Relaxed structures from a DFT study of a free-standing (001) film of 6 cation layers cut from monoclinic (P21/c) HfO2; with 2 HCl taken up on each face per 26 Å² cell

They can include metastable forms, forms that only their symmetry keeps from distorting, and reference structures, such as a clean host or a free molecule. Many lattices were held, and may come from another functional. Learned potentials proposed many of the starting structures, and made any amorphous part.

A film (4 Cl, 4 H, 12 Hf and 24 O atoms), relaxed in r2SCAN+rVV10:
44
Lattice="5.0868 0 0 0 5.1829 0 0 0 32.1" pbc="T T F"
Cl 2.013 0.993 7.023
Cl 3.985 3.629 7.627
H 5.016 1.013 7.699
H 1.136 4.227 7.994
O 4.629 1.08 8.593
O 1.364 4.079 8.93
Hf 2.919 0.225 9.259
Hf 0.05 2.729 9.749
O 1.741 1.612 10.104
O 3.596 3.935 10.648
O 4.06 1.285 10.992
O 0.843 3.528 11.556
Hf 2.508 2.371 11.929
Hf 4.718 4.968 12.33
O 1.301 0.926 12.682
O 3.158 3.862 13.302
O 3.634 1.334 13.569
O 0.392 4.273 14.201
Hf 2.077 0.222 14.533
Hf 4.283 2.812 14.955
O 0.883 1.687 15.278
O 2.721 3.923 15.923
O 3.205 1.262 16.176
O 5.043 3.497 16.821
Hf 1.643 2.372 17.145
Hf 3.85 4.962 17.567
O 0.447 0.912 17.899
O 2.293 3.85 18.531
O 2.768 1.322 18.798
O 4.625 4.259 19.418
Hf 1.208 0.217 19.77
Hf 3.418 2.814 20.171
O 5.082 1.657 20.544
O 1.866 3.899 21.108
O 2.33 1.25 21.452
O 4.185 3.573 21.996
Hf 0.789 2.456 22.351
Hf 3.007 4.96 22.841
O 4.561 1.106 23.17
O 1.296 4.105 23.507
H 4.789 0.959 24.107
H 0.91 4.172 24.401
Cl 1.94 1.556 24.473
Cl 3.912 4.192 25.077
